Relaxed point defects in BaSAc4P4 (I4/m)

Each is one defect in a periodic cell, named by the atoms that it adds and removes. Nearby atoms may have rearranged, and its site needn't be the most stable one. Unless it was free, the lattice is the bulk crystal's, which may come from another functional.

One S vacancy (Ac20Ba5P20S4, charge +2), loosely relaxed in r2SCAN:
49
Lattice="0 10.0323 0 -10.0323 0 0 -5.0162 5.0162 15.7918" pbc="T T T"
P -6.935 1.042 0.041
P -1.047 3.095 0.037
S -5.017 5.013 0.005
P -8.985 6.928 0.043
P -3.095 8.985 0.034
Ac -1.117 3.249 3.148
P -8.133 3.884 3.148
P -6.141 8.132 3.15
Ac -3.248 8.909 3.148
Ac -6.782 1.113 3.156
P -3.888 1.892 3.154
Ba -5.013 5.013 3.153
P -1.892 6.142 3.157
Ac -8.909 6.777 3.153
P -11.076 3.1 6.261
Ac -8.045 3.948 6.349
S -5.01 5.016 6.3
P -8.981 6.929 6.265
Ac -6.075 8.045 6.35
P -3.09 8.988 6.265
P -6.931 11.073 6.269
Ac -12.018 6.079 6.354
Ba -10.029 10.031 6.367
Ac -3.952 12.011 6.354
S -10.033 10.029 9.439
Ac -11.068 3.054 9.481
P -8.12 3.951 9.464
Ba -5.016 5.014 9.473
P -11.942 6.076 9.472
Ac -8.992 6.972 9.484
P -6.08 8.125 9.467
Ac -3.051 8.988 9.48
Ac -6.978 11.072 9.485
P -3.951 11.935 9.473
Ac -11.993 6.053 12.618
P -8.964 6.919 12.629
Ac -6.052 8.071 12.612
P -13.135 8.967 12.625
Ba -10.028 10.029 12.623
P -6.924 11.095 12.632
Ac -14.006 11.988 12.618
P -11.093 13.14 12.625
Ac -8.07 14.004 12.608
S -5.013 5.014 12.658
Ba -5.013 5.012 15.731
Ac -8.968 6.996 15.745
Ac -13.064 8.964 15.743
Ac -7 11.09 15.749
Ac -11.094 13.064 15.744

One S vacancy (Ac20Ba5P20S4, charge +1, atomic moments summing to 0.2 μB), relaxed in r2SCAN:
49
Lattice="0 10.0323 0 -10.0323 0 0 -5.0162 5.0162 15.7918" pbc="T T T"
P -6.932 1.055 0.02
P -1.056 3.102 0.018
P -8.977 6.926 0.019
P -3.099 8.972 0.017
Ba -10.032 10.031 0.029
Ac -1.081 3.179 3.148
P -8.121 3.924 3.147
P -6.112 8.132 3.15
Ac -6.851 1.086 3.153
P -3.915 1.892 3.155
Ba -5.014 5.012 3.153
P -1.906 6.1 3.156
Ac -8.946 6.845 3.156
Ac -3.176 8.938 3.15
P -11.083 3.099 6.286
Ac -8.055 3.963 6.335
S -5.011 5.015 6.312
Ac -12.006 6.059 6.338
P -8.971 6.925 6.286
Ac -6.063 8.058 6.335
P -3.096 8.97 6.285
Ba -10.028 10.028 6.276
P -6.93 11.087 6.287
Ac -3.961 11.996 6.334
S -10.033 10.03 9.419
Ac -11.069 3.043 9.471
P -8.119 3.956 9.467
Ba -5.015 5.013 9.487
P -11.941 6.071 9.473
Ac -8.993 6.984 9.473
P -6.074 8.123 9.469
Ac -3.039 8.992 9.469
Ac -6.987 11.068 9.471
P -3.958 11.936 9.472
Ac -12.006 6.051 12.627
P -8.971 6.92 12.628
Ac -6.052 8.059 12.623
P -13.136 8.973 12.624
Ba -10.029 10.03 12.61
P -6.925 11.088 12.628
Ac -14.007 12.001 12.625
P -11.086 13.141 12.625
Ac -8.057 14.008 12.624
S -5.011 5.014 12.679
Ac -8.981 6.983 15.761
Ac -13.07 8.982 15.759
S -10.032 10.028 15.786
Ac -6.989 11.079 15.76
Ac -11.083 13.078 15.763

One P vacancy (Ac20Ba5P19S5, charge +3), loosely relaxed in r2SCAN:
49
Lattice="0 10.0323 0 -10.0323 0 0 -5.0162 5.0162 15.7918" pbc="T T T"
Ac -3.796 2.023 0.003
Ac -1.96 6.07 0.002
Ba -0.075 9.983 0
P -4.006 1.901 3.097
P -8.108 3.911 3.08
P -1.903 6.073 3.134
P -6.099 8.178 3.06
S -9.993 10.042 3.127
Ac -1.027 3.05 3.191
Ba -5.012 5.001 3.187
Ac -9.001 7.02 3.194
Ac -3.057 8.99 3.165
Ac -6.998 11.08 3.393
P -11.084 3.111 6.311
Ac -8.06 4.001 6.345
S -5.017 5.018 6.316
Ac -12.012 6.058 6.293
P -8.972 6.917 6.304
Ac -6.049 8.025 6.337
P -3.121 8.973 6.302
Ba -10.049 10.021 6.324
P -6.92 11.087 6.332
Ac -3.951 12.019 6.348
Ac -11.063 3.017 9.448
Ac -8.971 7.004 9.445
Ac -3.045 9.016 9.436
P -8.135 3.961 9.475
Ba -5.03 5.006 9.464
P -11.937 6.074 9.458
P -6.071 8.129 9.469
S -10.036 10.035 9.47
Ac -6.993 11.073 9.505
P -3.955 11.933 9.484
Ac -12.013 6.064 12.391
Ac -6.039 8.07 12.585
Ba -10.024 10.018 12.599
Ac -14.02 12.037 12.594
Ac -8.076 14.005 12.611
S -4.974 5.035 12.663
P -9.021 6.917 12.696
P -13.122 8.933 12.703
P -6.923 11.094 12.665
P -11.116 13.192 12.722
P -6.043 8.093 15.782
Ac -13.152 9.148 15.79
S -10.055 9.959 15.789
P -13.966 11.952 15.789
Ac -10.946 12.804 15.787
P -8.143 14.03 15.785

One P vacancy (Ac20Ba5P19S5, charge +1), relaxed in r2SCAN:
49
Lattice="0 10.0323 0 -10.0323 0 0 -5.0162 5.0162 15.7918" pbc="T T T"
P -8.96 6.906 0.01
Ac -6.012 7.932 0.007
P -3.111 8.998 0.001
P -3.989 1.901 3.125
P -8.126 3.938 3.13
P -1.912 6.071 3.146
P -6.078 8.148 3.112
S -10.011 10.027 3.14
Ac -1.033 3.04 3.169
Ba -5.022 5 3.169
Ac -8.988 6.978 3.174
Ac -3.033 8.999 3.165
Ac -6.983 11.059 3.261
P -11.098 3.107 6.317
Ac -8.064 3.978 6.317
S -5.015 5.029 6.318
Ac -12.007 6.057 6.306
P -8.968 6.923 6.317
Ac -6.052 8.051 6.315
P -3.103 8.97 6.32
Ba -10.033 10.032 6.312
P -6.928 11.109 6.3
Ac -3.97 12.01 6.317
Ac -11.061 3.043 9.468
P -8.123 3.968 9.473
Ba -5.019 5.015 9.474
P -11.938 6.07 9.487
Ac -8.988 6.988 9.468
P -6.078 8.136 9.463
Ac -3.037 9.002 9.465
S -10.038 10.044 9.466
Ac -6.989 11.075 9.482
P -3.958 11.936 9.475
Ac -12.004 6.063 12.528
S -4.984 5.019 12.645
Ac -6.063 8.063 12.614
Ba -10.035 10.029 12.615
P -6.924 11.101 12.637
Ac -13.998 12.012 12.618
Ac -8.066 14.023 12.626
P -8.995 6.929 12.658
P -13.137 8.94 12.661
P -11.099 13.158 12.67
Ac -8.928 6.977 15.786
P -6.069 8.094 15.785
Ac -13.106 9.064 15.78
S -10.035 10.052 15.779
Ac -6.977 11.062 15.789
Ba -15.028 15.022 15.788

One P vacancy (Ac20Ba5P19S5, charge +2, atomic moments summing to 0.2 μB), relaxed in r2SCAN:
49
Lattice="0 10.0323 0 -10.0323 0 0 -5.0162 5.0162 15.7918" pbc="T T T"
Ac -1.959 6.059 0
P -8.956 6.917 -0.001
P -3.994 1.906 3.11
P -8.113 3.924 3.102
P -1.907 6.076 3.139
P -6.087 8.156 3.091
S -10 10.037 3.133
Ac -1.036 3.047 3.178
Ba -5.013 5.009 3.182
Ac -8.996 6.995 3.18
Ac -3.046 8.997 3.164
Ac -6.986 11.071 3.318
P -11.095 3.11 6.314
Ac -8.063 3.986 6.328
S -5.017 5.022 6.319
Ac -12.011 6.059 6.303
P -8.969 6.918 6.31
Ac -6.046 8.04 6.323
P -3.111 8.973 6.308
Ba -10.041 10.027 6.317
P -6.926 11.091 6.311
Ac -3.965 12.009 6.327
Ac -11.062 3.03 9.46
P -8.125 3.962 9.472
Ba -5.023 5.011 9.471
P -11.938 6.073 9.481
Ac -8.981 6.994 9.46
P -6.075 8.13 9.47
Ac -3.046 9.006 9.453
S -10.036 10.038 9.47
Ac -6.989 11.072 9.489
P -3.954 11.935 9.477
Ac -12.007 6.061 12.474
Ac -6.052 8.062 12.602
Ba -10.029 10.028 12.61
Ac -14.012 12.016 12.606
Ac -8.064 14.013 12.618
S -4.98 5.023 12.654
P -9.01 6.924 12.678
P -13.13 8.941 12.679
P -6.926 11.095 12.653
P -11.106 13.174 12.689
Ac -8.883 7.006 15.789
P -6.063 8.09 15.788
Ac -13.13 9.098 15.785
S -10.049 10.013 15.79
Ac -10.995 12.899 15.788
P -8.131 14.023 15.785
Ba -5.024 15.02 15.789

One Ac vacancy (Ac19Ba5P20S5, charge -3), loosely relaxed in r2SCAN:
49
Lattice="0 10.0323 0 -10.0323 0 0 -5.0162 5.0162 15.7918" pbc="T T T"
Ba -9.975 0.124 0.001
P -6.848 0.872 0.002
Ac -4.054 2.034 0
S -4.769 5.123 0
Ac -1.884 6.033 0.001
P -9.019 7.095 0
Ac -7.013 1.084 3.059
Ac -0.993 3.066 3.062
Ba -5.074 4.992 3.078
Ac -8.954 6.903 3.059
Ac -3.043 8.996 3.111
P -3.976 1.906 3.19
P -1.905 6.076 3.188
P -6.067 8.115 3.189
S -10.041 10.045 3.168
P -8.137 3.937 3.354
P -11.105 3.094 6.325
Ac -8.063 3.974 6.321
S -5.006 5.021 6.309
Ac -12.001 6.046 6.304
P -8.988 6.933 6.33
Ac -6.075 8.071 6.296
P -3.104 8.973 6.277
Ba -10.023 10.033 6.301
P -6.923 11.07 6.332
Ac -3.974 12.009 6.3
Ac -11.096 3.059 9.491
P -8.123 3.957 9.501
Ba -5.006 5.015 9.489
P -11.942 6.06 9.465
Ac -8.992 7.001 9.496
P -6.09 8.11 9.458
Ac -3.047 8.991 9.455
S -10.027 10.041 9.481
Ac -6.983 11.061 9.491
P -3.977 11.951 9.464
P -13.148 8.954 12.425
S -5.03 5.04 12.623
P -8.992 6.92 12.605
P -6.919 11.094 12.608
P -11.081 13.127 12.593
Ac -12.03 6.095 12.736
Ac -6.014 8.086 12.721
Ba -10.084 10.006 12.71
Ac -13.972 11.918 12.734
Ac -8.059 14.012 12.672
P -6.26 8.082 15.787
Ac -11.091 13.005 15.789
P -8.097 14.005 15.786

One Ac vacancy (Ac19Ba5P20S5, charge -2, atomic moments summing to 0.5 μB), relaxed in r2SCAN:
49
Lattice="0 10.0323 0 -10.0323 0 0 -5.0162 5.0162 15.7918" pbc="T T T"
Ba -9.979 0.129 0.001
P -6.837 0.845 -0.001
Ac -4.076 2.027 0.001
S -4.74 5.093 -0.001
Ac -1.885 6.062 -0.001
P -8.986 7.117 -0.001
Ac -7.009 1.073 3.091
Ac -1.012 3.051 3.111
Ba -5.071 5.001 3.091
Ac -8.963 6.921 3.098
Ac -3.036 8.996 3.118
P -3.984 1.906 3.179
P -1.903 6.067 3.176
P -6.069 8.121 3.182
S -10.036 10.045 3.163
P -8.155 3.947 3.333
P -11.115 3.101 6.327
Ac -8.066 3.973 6.327
S -5.008 5.012 6.308
Ac -12.003 6.05 6.303
P -8.987 6.936 6.331
Ac -6.07 8.063 6.295
P -3.106 8.973 6.29
Ba -10.028 10.04 6.305
P -6.929 11.068 6.332
Ac -3.984 12.008 6.301
Ac -11.088 3.05 9.489
P -8.123 3.96 9.493
Ba -5.014 5.023 9.485
P -11.946 6.057 9.465
Ac -8.998 6.994 9.494
P -6.099 8.121 9.455
Ac -3.045 8.992 9.458
S -10.022 10.03 9.481
Ac -6.984 11.069 9.488
P -3.971 11.957 9.46
P -13.166 8.967 12.449
S -5.019 5.038 12.628
P -8.995 6.93 12.615
P -6.918 11.089 12.62
P -11.083 13.142 12.599
Ac -12.025 6.091 12.705
Ac -6.026 8.068 12.673
Ba -10.088 10.023 12.698
Ac -13.979 11.936 12.694
Ac -8.057 14.014 12.667
P -6.282 8.052 15.789
Ac -11.035 12.985 15.789
P -8.074 14.005 15.787

One interstitial S atom (Ac20Ba5P20S6, charge -2), loosely relaxed in r2SCAN:
51
Lattice="0 10.0323 0 -10.0323 0 0 -5.0162 5.0162 15.7918" pbc="T T T"
Ba -0.023 0.01 0.011
Ac -1.972 6.051 0.01
P -8.305 4.077 2.947
P -3.77 1.811 2.968
Ac -7.033 1.015 3.12
Ac -1.051 3.044 3.132
Ba -4.998 5.077 3.138
P -6.066 8.133 3.119
Ac -3.033 8.993 3.143
P -1.91 6.086 3.154
Ac -8.998 6.971 3.155
S -10.008 10.026 3.155
S -6.027 2.959 4.778
P -11.094 3.099 6.314
Ac -8.102 3.957 6.345
Ac -12.009 6.075 6.315
P -8.972 6.906 6.318
Ac -6.061 8.064 6.337
P -3.094 8.99 6.306
Ba -10.037 10.012 6.321
Ac -3.967 11.97 6.329
S -4.837 5.317 6.493
P -7.062 10.841 6.568
Ac -11.077 3.048 9.464
P -8.127 3.97 9.504
Ba -5.008 5.019 9.496
P -11.909 6.076 9.505
Ac -8.972 7.008 9.454
P -6.045 8.099 9.547
Ac -3.045 8.983 9.462
S -10.073 10.036 9.503
Ac -6.994 11.057 9.484
P -3.948 11.934 9.509
Ac -12.003 6.064 12.64
P -8.98 6.922 12.607
Ac -6.064 8.072 12.636
P -13.138 8.985 12.601
Ba -10.036 10.033 12.636
Ac -14.009 12.007 12.635
P -11.089 13.147 12.615
Ac -8.061 14.009 12.628
S -5.013 5.011 12.653
P -6.932 11.086 12.667
P -6.075 8.128 15.73
P -8.127 13.959 15.744
P -11.949 6.069 15.757
Ac -8.979 6.983 15.788
Ac -13.097 9.002 15.778
S -10.019 10.04 15.766
P -13.994 11.976 15.754
Ac -11.079 13.073 15.78

One interstitial P atom (Ac20Ba5P21S5, charge +1), loosely relaxed in r2SCAN:
51
Lattice="0 10.0323 0 -10.0323 0 0 -5.0162 5.0162 15.7918" pbc="T T T"
P -0.978 3.08 0.006
S -4.989 4.949 0.017
Ac -1.941 6.004 0.007
P -8.93 6.835 0.05
Ac -7 10.75 2.894
P -3.796 1.776 3.059
P -6.005 7.953 3.123
Ac -3.002 8.927 3.13
S -9.981 9.89 3.129
Ac -1.047 2.958 3.159
Ba -4.909 4.934 3.204
P -1.828 5.997 3.159
Ac -8.959 6.95 3.207
P -8.07 3.744 3.365
P -6.559 2.835 4.726
P -7.065 11.247 6.147
Ac -3.982 2.07 6.241
P -11.144 3.191 6.334
Ac -12.034 6.157 6.338
P -8.979 7.099 6.348
Ac -6.032 8.077 6.289
P -3.132 9.089 6.295
Ba -10.109 10.118 6.296
S -4.898 5.306 6.414
Ac -8.27 4.214 6.579
P -6.084 8.236 9.441
Ac -3.059 9.068 9.447
Ac -11.122 3.09 9.502
Ba -5.03 5.086 9.492
P -11.932 6.142 9.483
Ac -9.009 7.102 9.519
S -10.022 10.105 9.468
Ac -6.996 11.158 9.535
P -3.999 11.998 9.452
P -8.15 4.016 9.577
S -4.999 5.03 12.631
Ac -11.996 6.055 12.606
P -8.943 6.941 12.632
Ac -6.047 8.066 12.63
P -13.12 8.987 12.631
Ba -10.016 10.036 12.64
P -6.913 11.1 12.622
Ac -14 12.013 12.64
P -11.094 13.137 12.621
Ac -8.053 14.022 12.67
P -11.898 6.009 15.701
Ac -13.028 8.914 15.721
Ac -11.024 12.96 15.741
Ac -8.947 6.941 15.773
P -8.1 13.928 15.783
Ba -5.014 14.986 15.758

One interstitial P atom (Ac20Ba5P21S5, charge +3), loosely relaxed in r2SCAN:
51
Lattice="0 10.0323 0 -10.0323 0 0 -5.0162 5.0162 15.7918" pbc="T T T"
Ac -3.902 2.081 0.009
P -1.032 3.067 0.006
Ac -8.122 3.913 0
Ac -2.03 5.962 0.003
Ba -0.042 9.952 0.019
P -6.792 0.696 0.077
P -3.473 8.949 0.091
P -5.22 9.688 1.259
P -5.983 8.265 2.755
P -8.071 4.045 3.137
P -1.88 6.202 3.127
Ac -9.021 7.014 3.135
S -9.958 10.105 3.143
Ac -11.041 3.104 3.199
Ba -4.976 5.092 3.165
Ac -6.949 1.219 3.318
P -3.878 2.102 3.262
Ac -2.903 9.144 3.301
P -11.043 3.172 6.299
Ac -8.037 4.048 6.334
S -4.991 5.124 6.307
Ac -11.99 6.094 6.326
P -8.901 6.986 6.251
P -3.087 9.023 6.323
Ba -9.997 10.077 6.321
P -6.896 11.133 6.334
Ac -3.944 2.056 6.356
Ac -6.019 8.119 6.409
Ac -11.073 3.032 9.397
S -10.022 10.026 9.439
P -8.12 3.978 9.479
Ba -5.01 5.017 9.476
P -11.927 6.086 9.476
Ac -8.991 6.997 9.452
P -6.065 8.144 9.457
Ac -3.021 9.003 9.474
Ac -7.003 11.085 9.469
P -3.967 11.935 9.479
Ac -11.995 5.989 12.538
Ba -10.042 9.936 12.533
Ac -4.07 11.951 12.545
P -11.126 13.082 12.485
Ac -8.119 13.981 12.536
Ac -6.061 8.009 12.599
S -5.032 4.983 12.679
P -8.974 6.88 12.661
P -13.14 8.9 12.689
P -6.985 11.088 12.677
Ac -11.285 12.575 15.393
S -10.06 9.878 15.759
P -14.139 11.818 15.763

One interstitial P atom (Ac20Ba5P21S5, charge -1), loosely relaxed in r2SCAN:
51
Lattice="0 10.0323 0 -10.0323 0 0 -5.0162 5.0162 15.7918" pbc="T T T"
Ba -9.91 9.996 0.101
P -7.589 8.729 1.976
Ba -5.07 5.014 3.132
Ac -3.03 9.046 3.135
Ac -6.967 1.175 3.191
P -3.998 1.961 3.165
Ac -1.1 3.037 3.16
P -8.167 3.983 3.162
P -2.048 6.076 3.167
P -5.949 8.115 3.243
Ac -9.175 6.827 3.264
S -10.312 10.204 3.255
P -11.126 3.138 6.327
Ac -8.095 3.977 6.347
S -5.063 5.031 6.326
Ac -2.052 6.064 6.339
P -3.159 8.984 6.319
Ba -10.076 10.043 6.327
P -6.97 11.099 6.342
Ac -4.009 12.011 6.326
P -9.024 6.928 6.362
Ac -6.109 8.09 6.361
P -3.978 11.948 9.446
Ac -11.089 3.054 9.469
P -8.126 3.973 9.464
Ba -5.03 5.019 9.497
P -11.968 6.087 9.461
Ac -9.019 6.991 9.493
P -6.094 8.129 9.479
Ac -3.059 8.999 9.477
S -10.052 10.04 9.474
Ac -7.001 11.083 9.488
Ac -11.999 6.071 12.645
P -8.953 6.916 12.605
P -13.152 8.99 12.579
Ba -10.038 10.007 12.625
P -6.969 11.085 12.605
Ac -14.014 11.999 12.643
P -11.08 13.148 12.551
Ac -8.016 14.013 12.627
S -5.013 5.031 12.657
Ac -6.044 8.06 12.653
P -14.066 11.826 15.638
Ac -10.946 13.024 15.639
P -11.859 6.214 15.656
Ac -8.973 6.994 15.775
P -6.063 8.106 15.778
Ac -13.082 8.989 15.768
S -10.009 10.035 15.77
Ac -6.955 11.072 15.786
P -8.043 14.03 15.762

One interstitial P atom (Ac20Ba5P21S5, charge +2, atomic moments summing to 0.4 μB), loosely relaxed in r2SCAN:
51
Lattice="0 10.0323 0 -10.0323 0 0 -5.0162 5.0162 15.7918" pbc="T T T"
Ac -3.922 2.043 0.032
P -1.053 3.071 0.001
Ac -2.032 5.995 0.005
Ba -0.026 9.959 0.009
P -6.891 0.8 0.07
P -3.349 8.924 0.08
P -5.245 9.646 1.211
P -5.986 8.267 2.824
P -8.074 4.052 3.145
P -1.874 6.185 3.144
Ac -9.009 7.029 3.12
Ac -11.039 3.113 3.184
Ba -4.97 5.101 3.161
S -9.968 10.105 3.152
Ac -6.938 1.215 3.285
P -3.874 2.099 3.272
Ac -2.91 9.134 3.27
Ac -3.942 2.051 6.35
P -11.039 3.169 6.303
Ac -8.033 4.045 6.332
S -4.991 5.118 6.309
Ac -11.986 6.098 6.323
P -8.91 6.982 6.262
P -3.087 9.022 6.318
Ba -9.995 10.076 6.321
P -6.898 11.134 6.331
Ac -6.023 8.119 6.393
Ac -11.077 3.038 9.41
S -10.026 10.024 9.44
P -8.12 3.974 9.484
Ba -5.009 5.019 9.477
P -11.928 6.088 9.48
Ac -8.985 6.994 9.462
P -6.063 8.14 9.45
Ac -3.026 9.001 9.47
Ac -7.006 11.08 9.469
P -3.973 11.937 9.473
Ba -10.041 9.94 12.539
P -11.121 13.082 12.491
Ac -12.003 5.988 12.583
Ac -6.068 8.012 12.605
Ac -4.062 11.95 12.552
Ac -8.11 13.978 12.579
S -5.04 4.981 12.658
P -8.979 6.88 12.659
P -13.145 8.918 12.659
P -6.98 11.07 12.652
Ac -11.269 12.596 15.422
Ac -13.135 8.904 15.781
S -10.059 9.87 15.753
P -14.134 11.809 15.756

One interstitial P atom (Ac20Ba5P21S5, charge +4, atomic moments summing to 0.5 μB), loosely relaxed in r2SCAN:
51
Lattice="0 10.0323 0 -10.0323 0 0 -5.0162 5.0162 15.7918" pbc="T T T"
P -1.032 3.072 -0.001
Ac -2.016 5.967 -0.001
Ba -0.018 9.967 0.012
P -6.753 0.708 0.131
P -3.474 8.988 0.146
P -5.207 9.711 1.313
P -5.971 8.297 2.783
P -8.084 4.046 3.124
P -1.883 6.153 3.131
Ac -9.034 7.018 3.142
S -9.972 10.095 3.147
P -3.917 2.007 3.17
Ac -11.032 3.104 3.188
Ba -4.986 5.082 3.16
Ac -2.849 9.08 3.339
Ac -7.027 1.225 3.355
P -8.904 6.977 6.247
P -11.065 3.153 6.27
Ac -8.044 4.047 6.346
S -4.992 5.095 6.295
Ac -11.996 6.081 6.335
P -3.095 9.014 6.328
Ba -9.997 10.068 6.338
P -6.898 11.121 6.343
Ac -3.961 2.029 6.372
Ac -6.02 8.102 6.421
Ac -11.077 3.032 9.396
S -10.028 10.028 9.437
P -8.126 3.976 9.469
Ba -5.016 5.018 9.475
P -11.931 6.084 9.472
Ac -8.993 7.001 9.453
P -6.069 8.147 9.454
Ac -3.021 9.006 9.482
Ac -7.006 11.087 9.483
P -3.971 11.935 9.466
Ac -11.99 6.006 12.521
Ba -10.034 9.946 12.521
Ac -4.074 11.969 12.53
P -11.118 13.097 12.496
Ac -8.108 13.994 12.515
P -8.969 6.888 12.643
Ac -6.047 8.019 12.58
S -5.025 4.994 12.679
P -13.134 8.914 12.694
P -6.982 11.099 12.692
Ac -11.273 12.582 15.382
Ac -8.9 7.13 15.725
Ac -13.144 8.95 15.782
S -10.057 9.895 15.756
P -14.122 11.84 15.768

One interstitial Ac atom (Ac21Ba5P20S5, charge +3), loosely relaxed in r2SCAN:
51
Lattice="0 10.0323 0 -10.0323 0 0 -5.0162 5.0162 15.7918" pbc="T T T"
P -1.072 3.101 0.031
P -8.952 6.908 0.034
P -3.14 8.937 0.053
Ba -4.744 5.469 2.723
Ac -7.211 10.835 2.864
P -3.968 1.944 3.118
Ac -1.067 3.075 3.134
P -8.123 3.94 3.134
Ac -3.003 9.037 3.141
S -10.074 10.015 3.134
P -1.815 6.113 3.171
Ac -8.953 6.956 3.163
P -6.087 8.164 3.161
Ac -5.892 3.227 4.708
P -11.158 3.07 6.346
S -4.931 5.268 6.336
Ac -12.011 6.056 6.332
P -8.964 6.958 6.337
Ac -6.07 8.075 6.332
P -3.049 8.903 6.336
Ba -9.976 10.006 6.309
P -6.887 11.182 6.354
Ac -8.451 4.057 6.63
Ac -3.729 11.686 6.637
S -10.03 10.023 9.438
Ba -5.037 4.979 9.484
P -11.936 6.028 9.46
Ac -9.013 7.03 9.544
P -6.08 8.12 9.458
P -8.16 3.95 9.553
Ac -3.047 8.889 9.571
Ac -7.002 11.049 9.559
P -3.94 11.872 9.56
Ac -11.1 13.055 9.607
S -5.033 5 12.615
Ac -12.029 6.038 12.597
Ac -6.063 8.038 12.625
P -13.146 8.948 12.649
Ba -10.035 10.021 12.574
P -6.921 11.086 12.641
P -11.103 13.134 12.647
P -8.979 6.907 12.651
Ac -14.018 11.99 12.664
Ac -8.06 14.004 12.658
S -10.046 9.993 15.64
Ba -5.077 5.003 15.731
P -11.977 6.034 15.729
Ac -9.009 6.994 15.727
Ac -13.075 8.986 15.721
Ac -6.911 11.079 15.724
Ac -11.082 13.072 15.68

S in place of one Ba atom (Ac20Ba4P20S6, charge +2), loosely relaxed in r2SCAN:
50
Lattice="0 10.0323 0 -10.0323 0 0 -5.0162 5.0162 15.7918" pbc="T T T"
P -6.911 1.049 0.008
Ac -4.135 2.081 -0.001
Ac -8.002 3.901 0.004
S -4.994 5.119 0.005
Ac -1.916 6.142 0.007
Ac -6.249 8.092 0.01
P -2.823 9.331 0.027
P -1.135 2.794 0.07
Ac -7.093 1.002 3.141
P -8.16 3.933 3.141
P -1.915 6.052 3.106
Ac -9.029 7.032 3.136
P -6.044 8.134 3.113
P -3.967 1.899 3.158
Ba -5.025 5.027 3.159
Ac -1.039 2.957 3.269
Ac -2.985 9.026 3.254
S -10.054 10.013 3.25
P -11.096 3.109 6.341
Ac -8.034 3.979 6.303
S -5.027 5.014 6.279
Ac -12.009 6.048 6.329
P -8.982 6.896 6.309
Ac -6.07 8.043 6.315
P -3.126 8.963 6.317
P -6.927 11.083 6.348
Ac -4.013 12.002 6.328
Ba -10.027 10.014 6.36
Ba -5.01 5.006 9.403
Ac -11.086 3.038 9.5
P -8.14 3.945 9.483
P -11.935 6.073 9.467
Ac -9.013 7.01 9.472
P -6.078 8.13 9.488
Ac -3.036 8.988 9.503
S -10.035 10.033 9.509
Ac -7.006 11.054 9.489
P -3.955 11.921 9.489
S -4.944 4.979 12.462
Ac -7.966 4.033 12.58
P -8.968 6.928 12.637
Ac -6.019 7.928 12.592
P -13.153 8.951 12.647
Ba -10.026 10.04 12.641
Ac -12.058 6.027 12.653
P -6.922 11.093 12.726
Ac -14.026 12.022 12.664
P -11.023 13.152 12.684
S -6.152 5.67 15.465
P -13.999 11.786 15.786

S in place of one Ba atom (Ac20Ba4P20S6, charge -2), loosely relaxed in r2SCAN:
50
Lattice="0 10.0323 0 -10.0323 0 0 -5.0162 5.0162 15.7918" pbc="T T T"
Ac -3.931 2.024 0.005
Ac -1.921 6.182 0.002
S -1.437 9.159 0.444
Ac -2.971 9.027 3.049
Ac -7.031 1.048 3.091
Ac -1.001 3.004 3.076
Ba -5.018 5.046 3.117
Ac -9.025 7.094 3.069
P -3.931 1.925 3.164
P -8.115 3.992 3.168
P -1.924 6.069 3.194
P -6.086 8.144 3.158
S -9.915 10.101 3.318
P -11.079 3.141 6.316
Ac -8.058 4.004 6.278
S -5.01 5.043 6.288
Ac -11.986 6.084 6.294
P -8.962 6.943 6.319
Ac -6.051 8.097 6.273
P -3.094 8.998 6.3
P -6.897 11.125 6.327
Ac -3.958 12.014 6.288
Ba -10.023 10.06 6.351
Ac -11.067 3.087 9.478
P -8.118 3.988 9.473
Ba -4.998 5.049 9.452
P -11.928 6.103 9.476
Ac -8.981 7.015 9.479
P -6.07 8.163 9.459
Ac -3.041 9.012 9.475
S -10.013 10.059 9.509
Ac -6.965 11.1 9.475
P -3.942 11.961 9.468
Ac -7.985 4.028 12.623
S -5.007 5.049 12.554
P -8.95 6.948 12.616
P -13.124 8.997 12.595
P -6.914 11.14 12.614
P -11.086 13.17 12.595
Ac -12.045 6.064 12.702
Ac -6.025 8.04 12.695
Ba -10.021 10.066 12.668
Ac -14.011 12.079 12.685
P -8.487 13.977 15.726
P -11.834 6.112 15.785
P -6.101 8.283 15.77
Ac -13.109 8.912 15.782
S -10.039 10.025 15.785
P -13.907 11.81 15.779
Ac -11.228 13.09 15.777

S in place of one Ba atom (Ac20Ba4P20S6, charge +1, atomic moments summing to 0.5 μB), loosely relaxed in r2SCAN:
50
Lattice="0 10.0323 0 -10.0323 0 0 -5.0162 5.0162 15.7918" pbc="T T T"
P -6.905 1.048 0.011
Ac -4.127 2.086 0.006
Ac -8.014 3.892 0.01
S -4.99 5.126 0.008
Ac -1.917 6.138 0.008
P -8.974 6.768 -0.001
Ac -6.236 8.094 0.005
P -2.856 9.311 0.044
P -1.14 2.871 0.086
Ac -7.075 1.006 3.148
P -1.912 6.054 3.108
Ac -9.02 7.025 3.135
P -6.038 8.13 3.116
P -3.969 1.905 3.169
P -8.147 3.937 3.152
Ba -5.024 5.025 3.155
S -10.051 10.022 3.246
Ac -11.066 2.958 3.268
Ac -2.982 9.033 3.251
Ac -8.042 3.974 6.312
S -5.018 5.012 6.275
Ac -11.996 6.048 6.33
P -8.97 6.903 6.306
Ac -6.065 8.055 6.319
P -3.117 8.96 6.33
P -6.928 11.077 6.348
Ac -4.005 11.994 6.337
P -11.095 3.105 6.352
Ba -10.025 10.012 6.363
Ba -5.007 4.998 9.396
Ac -11.069 3.037 9.504
P -8.126 3.944 9.491
P -11.937 6.065 9.463
Ac -9.01 6.986 9.475
P -6.08 8.118 9.495
Ac -3.042 8.979 9.509
S -10.024 10.03 9.512
Ac -6.987 11.06 9.5
P -3.943 11.914 9.493
S -4.929 4.941 12.438
Ac -7.961 4.042 12.604
P -9 6.939 12.623
Ac -6.037 7.91 12.627
Ba -10.038 10.044 12.645
Ac -12.064 6.02 12.65
P -13.163 8.939 12.656
P -6.927 11.077 12.715
Ac -14.021 12.012 12.661
P -11.029 13.148 12.684
S -6.257 5.749 15.302
